Relaxed structures: amorphous Ta0.7B0.3O2.2 on GaN

The learned potential PET-MAD made the insulator by melting and quenching. DFT then relaxed each cell, the stacks only partly.

A periodic stack with two interfaces, and hydrogen caps where the channel is cut (B10Ga120H18N120O84Ta24), relaxed in r2SCAN:
376
Lattice="9.5674 5.5237 0 -9.5674 5.5237 0 0 0 46.1146" pbc="T T T"
Ga -0.064 0.063 0.035
Ga 1.559 2.752 0.139
Ga 4.774 2.78 0.051
Ga -1.564 2.867 0.146
Ga -0.035 5.579 0.115
N -3.17 1.901 0.606
N -8.004 4.647 0.58
N -4.795 4.602 0.624
N 4.771 4.634 0.634
N 7.915 4.634 0.611
N -3.193 7.381 0.592
N 3.21 7.386 0.565
N -0.019 1.876 0.747
N 1.571 4.621 0.668
N -1.643 4.692 0.73
N -6.387 7.346 0.651
N -0.003 7.422 0.674
Ga -3.194 1.848 2.571
Ga -7.973 4.612 2.562
Ga -4.783 4.599 2.565
Ga -1.607 4.619 2.638
Ga 1.595 4.609 2.61
Ga 4.784 4.61 2.581
Ga 7.958 4.607 2.571
Ga -6.376 7.353 2.599
Ga -3.185 7.362 2.571
Ga -0.001 7.379 2.604
Ga 3.198 7.37 2.554
Ga -0.002 1.843 2.653
N 0 0 3.237
N -4.784 2.762 3.237
N -1.595 2.762 3.237
N 1.595 2.762 3.237
N 4.784 2.762 3.237
N -6.378 5.524 3.237
N -3.189 5.524 3.237
N 0 5.524 3.237
N 3.189 5.524 3.237
N 6.378 5.524 3.237
N -1.595 8.286 3.237
N 1.595 8.286 3.237
Ga 0 0 5.194
Ga -4.784 2.762 5.194
Ga -1.595 2.762 5.194
Ga 1.595 2.762 5.194
Ga 4.784 2.762 5.194
Ga -6.378 5.524 5.194
Ga -3.189 5.524 5.194
Ga 0 5.524 5.194
Ga 3.189 5.524 5.194
Ga 6.378 5.524 5.194
Ga -1.595 8.286 5.194
Ga 1.595 8.286 5.194
N -3.189 1.841 5.835
N 0 1.841 5.835
N 3.189 1.841 5.835
N -7.973 4.603 5.835
N -4.784 4.603 5.835
N -1.595 4.603 5.835
N 1.595 4.603 5.835
N 4.784 4.603 5.835
N 7.973 4.603 5.835
N -3.189 7.365 5.835
N 0 7.365 5.835
N 3.189 7.365 5.835
Ga -3.189 1.841 7.792
Ga 0 1.841 7.792
Ga 3.189 1.841 7.792
Ga -7.973 4.603 7.792
Ga -4.784 4.603 7.792
Ga -1.595 4.603 7.792
Ga 1.595 4.603 7.792
Ga 4.784 4.603 7.792
Ga 7.973 4.603 7.792
Ga -3.189 7.365 7.792
Ga 0 7.365 7.792
Ga 3.189 7.365 7.792
N 0 0 8.432
N -4.784 2.762 8.432
N -1.595 2.762 8.432
N 1.595 2.762 8.432
N 4.784 2.762 8.432
N -6.378 5.524 8.432
N -3.189 5.524 8.432
N 0 5.524 8.432
N 3.189 5.524 8.432
N 6.378 5.524 8.432
N -1.595 8.286 8.432
N 1.595 8.286 8.432
Ga 0 0 10.389
Ga -4.784 2.762 10.389
Ga -1.595 2.762 10.389
Ga 1.595 2.762 10.389
Ga 4.784 2.762 10.389
Ga -6.378 5.524 10.389
Ga -3.189 5.524 10.389
Ga 0 5.524 10.389
Ga 3.189 5.524 10.389
Ga 6.378 5.524 10.389
Ga -1.595 8.286 10.389
Ga 1.595 8.286 10.389
N -3.189 1.841 11.029
N 0 1.841 11.029
N 3.189 1.841 11.029
N -7.973 4.603 11.029
N -4.784 4.603 11.029
N -1.595 4.603 11.029
N 1.595 4.603 11.029
N 4.784 4.603 11.029
N 7.973 4.603 11.029
N -3.189 7.365 11.029
N 0 7.365 11.029
N 3.189 7.365 11.029
H -3.189 1.841 12.049
H 0 1.841 12.049
H 3.189 1.841 12.049
H -7.973 4.603 12.049
H -1.595 4.603 12.049
H 4.784 4.603 12.049
H -3.189 7.365 12.049
H 0 7.365 12.049
H 3.189 7.365 12.049
H -3.189 1.841 16.009
H 0 1.841 16.009
H 3.189 1.841 16.009
H -7.973 4.603 16.009
H -1.595 4.603 16.009
H 4.784 4.603 16.009
H -3.189 7.365 16.009
H 0 7.365 16.009
H 3.189 7.365 16.009
N -3.189 1.841 17.029
N 0 1.841 17.029
N 3.189 1.841 17.029
N -7.973 4.603 17.029
N -4.784 4.603 17.029
N -1.595 4.603 17.029
N 1.595 4.603 17.029
N 4.784 4.603 17.029
N 7.973 4.603 17.029
N -3.189 7.365 17.029
N 0 7.365 17.029
N 3.189 7.365 17.029
Ga 0 0 17.669
Ga -4.784 2.762 17.669
Ga -1.595 2.762 17.669
Ga 1.595 2.762 17.669
Ga 4.784 2.762 17.669
Ga -6.378 5.524 17.669
Ga -3.189 5.524 17.669
Ga 0 5.524 17.669
Ga 3.189 5.524 17.669
Ga 6.378 5.524 17.669
Ga -1.595 8.286 17.669
Ga 1.595 8.286 17.669
N 0 0 19.626
N -4.784 2.762 19.626
N -1.595 2.762 19.626
N 1.595 2.762 19.626
N 4.784 2.762 19.626
N -6.378 5.524 19.626
N -3.189 5.524 19.626
N 0 5.524 19.626
N 3.189 5.524 19.626
N 6.378 5.524 19.626
N -1.595 8.286 19.626
N 1.595 8.286 19.626
Ga -3.189 1.841 20.266
Ga 0 1.841 20.266
Ga 3.189 1.841 20.266
Ga -7.973 4.603 20.266
Ga -4.784 4.603 20.266
Ga -1.595 4.603 20.266
Ga 1.595 4.603 20.266
Ga 4.784 4.603 20.266
Ga 7.973 4.603 20.266
Ga -3.189 7.365 20.266
Ga 0 7.365 20.266
Ga 3.189 7.365 20.266
N -3.189 1.841 22.223
N 0 1.841 22.223
N 3.189 1.841 22.223
N -7.973 4.603 22.223
N -4.784 4.603 22.223
N -1.595 4.603 22.223
N 1.595 4.603 22.223
N 4.784 4.603 22.223
N 7.973 4.603 22.223
N -3.189 7.365 22.223
N 0 7.365 22.223
N 3.189 7.365 22.223
Ga 0 0 22.863
Ga -4.784 2.762 22.863
Ga -1.595 2.762 22.863
Ga 1.595 2.762 22.863
Ga 4.784 2.762 22.863
Ga -6.378 5.524 22.863
Ga -3.189 5.524 22.863
Ga 0 5.524 22.863
Ga 3.189 5.524 22.863
Ga 6.378 5.524 22.863
Ga -1.595 8.286 22.863
Ga 1.595 8.286 22.863
N 0 0 24.82
N -4.784 2.762 24.82
N -1.595 2.762 24.82
N 1.595 2.762 24.82
N 4.784 2.762 24.82
N -6.378 5.524 24.82
N -3.189 5.524 24.82
N 0 5.524 24.82
N 3.189 5.524 24.82
N 6.378 5.524 24.82
N -1.595 8.286 24.82
N 1.595 8.286 24.82
Ga 4.78 4.6 25.441
Ga 3.186 7.362 25.438
Ga -3.185 1.839 25.453
Ga 0 1.837 25.467
Ga 3.192 1.849 25.497
Ga -4.779 4.602 25.471
Ga -1.588 4.593 25.469
Ga 1.601 4.594 25.451
Ga -3.175 7.354 25.511
Ga 0 7.366 25.455
Ga -1.592 10.125 25.489
Ga 1.589 10.127 25.457
N 0.009 1.801 27.396
N -1.543 4.544 27.42
N -4.766 4.579 27.43
N 1.632 4.556 27.381
N 4.781 4.579 27.363
N 0.016 7.349 27.387
N 3.179 7.346 27.364
N 6.383 7.342 27.392
N 1.587 10.114 27.403
N -3.13 7.298 27.514
N -6.346 7.365 27.488
N -1.601 10.11 27.468
Ga -6.366 5.5 28.027
Ga 0.046 5.489 27.978
Ga 3.201 5.498 27.995
Ga 6.351 5.511 28.003
Ga 4.774 8.247 28.001
Ga 1.604 8.278 27.986
Ga -1.58 2.696 28.066
Ga 1.581 2.744 28.096
Ga -3.138 5.422 28.114
Ga -4.724 8.284 28.083
Ga -1.535 8.267 28.142
Ga 0.005 11.036 28.087
O -6.531 5.309 29.837
O 5.953 5.373 29.845
O 0.424 5.647 29.764
O 4.744 7.899 29.793
O -1.657 2.335 29.898
O 1.16 2.718 29.871
O 5.175 3.043 29.867
O -2.944 4.817 29.853
O 3.185 5.674 29.86
O 1.787 8.266 29.906
O -0.894 8.406 29.866
O -9.4 5.588 29.952
B 5.444 4.197 30.469
Ta 1.66 6.585 30.75
Ta -0.029 1.894 31.09
Ta -7.795 4.86 31.087
Ta 4.803 6.626 31.139
B -1.01 8.898 31.1
Ta -2.521 3.751 31.322
O -2.153 9.219 31.694
O 5.042 4.578 31.756
O 1.477 0.945 31.928
O -0.74 3.549 31.89
O -3.57 2.271 32.029
O 0.185 9.088 31.977
O 3.196 6.818 32.072
O -1.194 0.871 32.305
O 0.488 6.782 32.264
O -6.659 4.193 32.427
O -3.143 5.006 32.575
B 0.537 7.997 32.877
O -3.74 7.27 32.958
B -4.029 5.941 33.071
Ta -3.307 9.073 33.267
B 7.679 6.426 33.476
B -6.027 4.501 33.632
O -5.182 5.565 33.645
O 6.666 5.521 33.782
O 0.978 8.142 34.13
O -1.676 1.826 34.431
O 4.939 3.969 34.542
O -1.855 8.664 34.484
O 1.019 2.15 34.646
O -6.286 3.774 34.72
O 4.303 6.968 35.165
Ta 2.481 7.631 35.295
Ta 5.361 5.512 35.646
O 1.881 5.801 35.603
Ta -0.347 2.402 35.683
O -2.476 6.285 35.979
O -2.102 3.499 36.282
O 0.199 4.269 36.337
Ta -1.741 8.035 36.277
O 3.318 2.121 36.425
B 1.343 5.025 36.579
O 6.838 5.834 36.736
O -3.361 8.583 36.893
O 4.297 4.859 36.991
O 1.997 8.132 36.97
O -0.375 6.769 37.084
O -0.309 1.215 37.163
Ta -1.684 4.993 37.17
Ta 4.33 2.945 37.537
O -0.75 9.176 37.585
O 1.794 5.027 37.872
O -3.278 4.954 38.324
Ta 7.936 5.996 38.402
Ta 0.666 7.974 38.432
O -4.698 7.144 38.865
O -0.996 4.357 38.974
B 2.076 4.362 39.044
O -2.342 2.07 39.135
O 3.151 3.507 39.097
O 1.258 9.567 39.243
O -4.819 3.105 39.333
O 6.678 4.819 39.335
O -0.449 6.94 39.616
O 2.19 7.273 39.589
Ta -3.002 3.759 39.721
O -0.353 0.343 39.786
O -6.971 6.429 40.139
O 1.328 4.598 40.16
B 6.109 4.529 40.546
Ta -5.392 7.5 40.557
Ta 3.481 8.128 40.618
Ta -8.344 5.282 40.703
Ta -0.342 5.358 40.666
O 5.581 3.306 40.824
O -2.157 4.867 41.082
O -6.785 4.086 41.515
O 6.029 5.515 41.502
O -4.119 3.333 41.71
O 3.102 3.171 41.763
O -4.763 6.161 41.774
O 3.881 6.847 41.934
O 0.883 1.209 42.013
O 0.076 6.661 42.044
O 0.163 9.604 41.994
O -2.007 1.872 42.419
O -0.056 4.023 42.567
Ta 5.682 6.917 42.729
Ta -4.701 4.765 43.117
Ta 0.032 8.17 43.14
Ta -0.319 1.927 43.172
Ta 3.023 3.511 43.544
B -0.467 4.459 43.811
O -4.587 2.894 44.117
O -6.125 5.257 44.218
O -3.348 5.371 44.211
O 4.49 2.757 44.335
O 2.984 5.219 44.262
O 5.929 5.903 44.274
O 1.482 8.248 44.274
O -1.441 8.385 44.253
O -0.434 0.567 44.425
O 1.548 2.611 44.356
O -0.22 5.633 44.405
O -1.041 3.364 44.518
Ga -4.759 2.789 45.982
Ga -6.374 5.515 46.042
Ga 6.34 5.585 46.042
Ga -3.213 5.536 46.072
Ga 3.164 5.534 46.087
Ga -1.598 8.317 46.085
Ga 1.591 8.309 46.104

A periodic stack with two interfaces, and hydrogen caps where the channel is cut (B10Ga120H18N120O84Ta24), relaxed in r2SCAN:
376
Lattice="9.5674 5.5237 0 -9.5674 5.5237 0 0 0 46.4635" pbc="T T T"
Ga 0.028 5.435 0.04
Ga -3.169 5.494 0.049
Ga 6.375 5.492 0.043
Ga 4.817 8.251 0.03
Ga -1.573 2.731 0.059
Ga 3.224 5.515 0.093
N 0.042 1.821 0.628
N -6.343 7.321 0.588
N -3.183 7.347 0.645
N 0.008 7.309 0.584
N -1.584 10.064 0.611
N 1.611 10.1 0.588
N 1.633 4.547 0.654
N -4.75 4.571 0.664
N -1.578 4.569 0.673
N 4.793 4.563 0.678
N 6.41 7.334 0.713
N 3.199 7.368 0.662
Ga -3.187 1.839 2.617
Ga 0.007 1.84 2.583
Ga -7.969 4.6 2.561
Ga -4.78 4.599 2.596
Ga -1.595 4.598 2.608
Ga 1.599 4.592 2.598
Ga 4.787 4.596 2.607
Ga -6.372 7.36 2.561
Ga -3.188 7.368 2.585
Ga -0.001 7.361 2.563
Ga 3.19 7.373 2.598
Ga -1.595 10.116 2.57
N 0 0 3.237
N -4.784 2.762 3.237
N -1.595 2.762 3.237
N 1.595 2.762 3.237
N 4.784 2.762 3.237
N -6.378 5.524 3.237
N -3.189 5.524 3.237
N 0 5.524 3.237
N 3.189 5.524 3.237
N 6.378 5.524 3.237
N -1.595 8.286 3.237
N 1.595 8.286 3.237
Ga 0 0 5.194
Ga -4.784 2.762 5.194
Ga -1.595 2.762 5.194
Ga 1.595 2.762 5.194
Ga 4.784 2.762 5.194
Ga -6.378 5.524 5.194
Ga -3.189 5.524 5.194
Ga 0 5.524 5.194
Ga 3.189 5.524 5.194
Ga 6.378 5.524 5.194
Ga -1.595 8.286 5.194
Ga 1.595 8.286 5.194
N -3.189 1.841 5.834
N 0 1.841 5.834
N 3.189 1.841 5.834
N -7.973 4.603 5.834
N -4.784 4.603 5.834
N -1.595 4.603 5.834
N 1.595 4.603 5.834
N 4.784 4.603 5.834
N 7.973 4.603 5.834
N -3.189 7.365 5.834
N 0 7.365 5.834
N 3.189 7.365 5.834
Ga -3.189 1.841 7.792
Ga 0 1.841 7.792
Ga 3.189 1.841 7.792
Ga -7.973 4.603 7.792
Ga -4.784 4.603 7.792
Ga -1.595 4.603 7.792
Ga 1.595 4.603 7.792
Ga 4.784 4.603 7.792
Ga 7.973 4.603 7.792
Ga -3.189 7.365 7.792
Ga 0 7.365 7.792
Ga 3.189 7.365 7.792
N 0 0 8.432
N -4.784 2.762 8.432
N -1.595 2.762 8.432
N 1.595 2.762 8.432
N 4.784 2.762 8.432
N -6.378 5.524 8.432
N -3.189 5.524 8.432
N 0 5.524 8.432
N 3.189 5.524 8.432
N 6.378 5.524 8.432
N -1.595 8.286 8.432
N 1.595 8.286 8.432
Ga 0 0 10.389
Ga -4.784 2.762 10.389
Ga -1.595 2.762 10.389
Ga 1.595 2.762 10.389
Ga 4.784 2.762 10.389
Ga -6.378 5.524 10.389
Ga -3.189 5.524 10.389
Ga 0 5.524 10.389
Ga 3.189 5.524 10.389
Ga 6.378 5.524 10.389
Ga -1.595 8.286 10.389
Ga 1.595 8.286 10.389
N -3.189 1.841 11.029
N 0 1.841 11.029
N 3.189 1.841 11.029
N -7.973 4.603 11.029
N -4.784 4.603 11.029
N -1.595 4.603 11.029
N 1.595 4.603 11.029
N 4.784 4.603 11.029
N 7.973 4.603 11.029
N -3.189 7.365 11.029
N 0 7.365 11.029
N 3.189 7.365 11.029
H -3.189 1.841 12.049
H 0 1.841 12.049
H 3.189 1.841 12.049
H -7.973 4.603 12.049
H -1.595 4.603 12.049
H 4.784 4.603 12.049
H -3.189 7.365 12.049
H 0 7.365 12.049
H 3.189 7.365 12.049
H -3.189 1.841 16.009
H 0 1.841 16.009
H 3.189 1.841 16.009
H -7.973 4.603 16.009
H -1.595 4.603 16.009
H 4.784 4.603 16.009
H -3.189 7.365 16.009
H 0 7.365 16.009
H 3.189 7.365 16.009
N -3.189 1.841 17.029
N 0 1.841 17.029
N 3.189 1.841 17.029
N -7.973 4.603 17.029
N -4.784 4.603 17.029
N -1.595 4.603 17.029
N 1.595 4.603 17.029
N 4.784 4.603 17.029
N 7.973 4.603 17.029
N -3.189 7.365 17.029
N 0 7.365 17.029
N 3.189 7.365 17.029
Ga 0 0 17.669
Ga -4.784 2.762 17.669
Ga -1.595 2.762 17.669
Ga 1.595 2.762 17.669
Ga 4.784 2.762 17.669
Ga -6.378 5.524 17.669
Ga -3.189 5.524 17.669
Ga 0 5.524 17.669
Ga 3.189 5.524 17.669
Ga 6.378 5.524 17.669
Ga -1.595 8.286 17.669
Ga 1.595 8.286 17.669
N 0 0 19.626
N -4.784 2.762 19.626
N -1.595 2.762 19.626
N 1.595 2.762 19.626
N 4.784 2.762 19.626
N -6.378 5.524 19.626
N -3.189 5.524 19.626
N 0 5.524 19.626
N 3.189 5.524 19.626
N 6.378 5.524 19.626
N -1.595 8.286 19.626
N 1.595 8.286 19.626
Ga -3.189 1.841 20.266
Ga 0 1.841 20.266
Ga 3.189 1.841 20.266
Ga -7.973 4.603 20.266
Ga -4.784 4.603 20.266
Ga -1.595 4.603 20.266
Ga 1.595 4.603 20.266
Ga 4.784 4.603 20.266
Ga 7.973 4.603 20.266
Ga -3.189 7.365 20.266
Ga 0 7.365 20.266
Ga 3.189 7.365 20.266
N -3.189 1.841 22.223
N 0 1.841 22.223
N 3.189 1.841 22.223
N -7.973 4.603 22.223
N -4.784 4.603 22.223
N -1.595 4.603 22.223
N 1.595 4.603 22.223
N 4.784 4.603 22.223
N 7.973 4.603 22.223
N -3.189 7.365 22.223
N 0 7.365 22.223
N 3.189 7.365 22.223
Ga 0 0 22.863
Ga -4.784 2.762 22.863
Ga -1.595 2.762 22.863
Ga 1.595 2.762 22.863
Ga 4.784 2.762 22.863
Ga -6.378 5.524 22.863
Ga -3.189 5.524 22.863
Ga 0 5.524 22.863
Ga 3.189 5.524 22.863
Ga 6.378 5.524 22.863
Ga -1.595 8.286 22.863
Ga 1.595 8.286 22.863
N 0 0 24.82
N -4.784 2.762 24.82
N -1.595 2.762 24.82
N 1.595 2.762 24.82
N 4.784 2.762 24.82
N -6.378 5.524 24.82
N -3.189 5.524 24.82
N 0 5.524 24.82
N 3.189 5.524 24.82
N 6.378 5.524 24.82
N -1.595 8.286 24.82
N 1.595 8.286 24.82
Ga 0.02 1.838 25.444
Ga -1.599 4.624 25.409
Ga 1.601 4.614 25.444
Ga -3.187 7.377 25.44
Ga 3.185 1.843 25.466
Ga -4.797 4.598 25.456
Ga 4.769 4.616 25.487
Ga 0.005 7.387 25.501
Ga 3.185 7.369 25.5
Ga 6.351 7.361 25.456
Ga -1.6 10.122 25.487
Ga 1.601 10.119 25.463
N 0.005 1.881 27.447
N 3.15 1.881 27.416
N -7.981 4.617 27.385
N -4.83 4.619 27.381
N -1.638 4.64 27.376
N 7.948 4.621 27.447
N 1.573 4.669 27.351
N 4.734 4.665 27.45
N -3.201 7.404 27.357
N -3.226 1.878 27.457
N -0.003 7.427 27.482
N 3.191 7.4 27.451
Ga -1.612 2.795 27.751
Ga 4.761 2.793 27.989
Ga 9.562 5.525 28.017
Ga -6.412 5.563 28.032
Ga -3.249 5.573 27.952
Ga -0.023 5.56 27.981
Ga -4.826 2.824 28.146
Ga 1.606 2.86 28.083
Ga 6.353 5.538 28.101
Ga 3.122 5.573 28.124
Ga -1.638 8.294 28.124
Ga 1.622 8.333 28.159
O -3.553 5.593 29.739
O 1.653 3.379 29.822
O -0.206 5.356 29.785
O -9.253 5.479 29.804
O -4.658 8.355 29.787
O -6.43 5.541 29.885
O 6.482 5.617 29.894
O 2.701 5.855 29.945
O -1.893 8.097 29.942
O -4.948 3.001 30.002
O 1.902 8.551 29.984
Ta 1.173 4.852 30.908
Ta -8.049 4.829 31.039
Ta -4.776 5.014 31.046
B 5.762 5.389 31.01
Ta -3.386 8.041 31.093
Ta 3.374 7.509 31.317
O 4.762 6.214 31.417
O 6.033 4.255 31.797
O -6.308 4.014 31.876
O -4.66 6.694 31.892
O 1.578 6.694 31.902
O 0.293 9.223 32.024
O -3.335 4.283 32.097
O 1.081 3.526 32.308
O -0.5 5.499 32.285
O -8.01 6.301 32.252
O -2.1 7.315 32.581
Ta -0.146 7.492 32.611
O 3.685 7.553 33.232
Ta -2.122 5.095 33.298
Ta 1.795 2.239 33.489
O 3.238 3.516 33.688
O -1.54 3.468 33.951
O -3.618 5.727 34.389
O 0.129 7.622 34.368
B 4.205 4.009 34.516
O -6.501 6.527 34.46
O 4.424 5.324 34.665
O 0.559 2.281 34.863
O -1.138 5.598 35.08
Ta 4.01 7.145 35.062
O 4.989 3.078 35.216
Ta -4.887 6.743 35.261
O -3.811 2.323 35.387
O -6.107 3.643 35.647
Ta -0.551 3.763 35.623
O 2.2 7.002 35.647
O 1.128 4.687 35.696
Ta 0.443 6.542 36.09
B -3.277 2.957 36.491
O -1.9 2.919 36.659
O -5.093 6.134 36.983
O 4.285 6.515 37.115
O -0.289 8.03 37.101
O -4.074 3.661 37.331
Ta -5.92 4.325 37.283
O -0.531 5.154 37.408
O -7.621 5.254 37.561
B -8.842 5.584 38.062
O 1.409 6.161 38.071
B -0.697 8.879 38.095
O -0.259 10.154 38.263
O 0.431 1.37 38.416
B 0.454 5.152 38.374
O 2.971 8.508 38.546
Ta 3.331 6.214 38.612
O 3.509 4.36 38.911
O -1.696 8.445 38.978
O 0.604 4.343 39.397
B 3.543 3.113 39.507
O -4.753 8.051 39.606
O 2.451 2.477 39.945
Ta 0.479 2.417 40.034
O -4.414 3.787 39.982
O -2.647 5.838 39.971
O -1.481 2.998 40.132
Ta -2.993 7.611 40.059
O 4.081 6.855 40.183
Ta 3.332 8.743 40.49
O -6.533 5.07 40.849
O 1.671 7.827 40.828
Ta -2.815 3.976 40.927
O 0.189 0.883 41.034
O -2.818 7.951 41.864
O 0.652 3.302 41.972
O -3.443 2.757 42.184
O -1.656 4.873 42.385
O -4.148 5.643 42.387
O 0.101 9.331 42.385
O 7.589 6.102 42.57
O 3.2 8.858 42.58
O 1.995 5.834 42.741
O -0.325 6.765 42.704
Ta -5.937 5.319 42.761
Ta 9.326 5.597 42.782
Ta 1.305 7.917 42.759
Ta 0.232 4.824 42.914
O 3.506 2.035 42.956
O 3.847 4.322 42.963
O -7.858 6.264 43.035
Ta -2.333 6.671 43.344
B 3.064 5.285 43.541
B 2.229 1.888 43.56
B 4.2 3.136 43.565
Ta 6.484 7.299 43.834
O 1.824 2.671 44.56
O -6.022 5.292 44.618
O 9.386 5.518 44.642
O -1.74 7.938 44.552
O 1.471 8.154 44.585
O -4.574 8.392 44.593
O -1.661 2.583 44.676
O -4.503 2.655 44.698
O 0.08 4.843 44.724
O -2.947 5.596 44.7
O 6.196 5.669 44.715
O 3.145 5.715 44.773
Ga 1.629 2.722 46.422
Ga -6.325 5.461 46.432
Ga -1.599 8.229 46.392
Ga 1.614 8.246 46.422
Ga -4.748 8.274 46.443
Ga -0.003 11.024 46.445
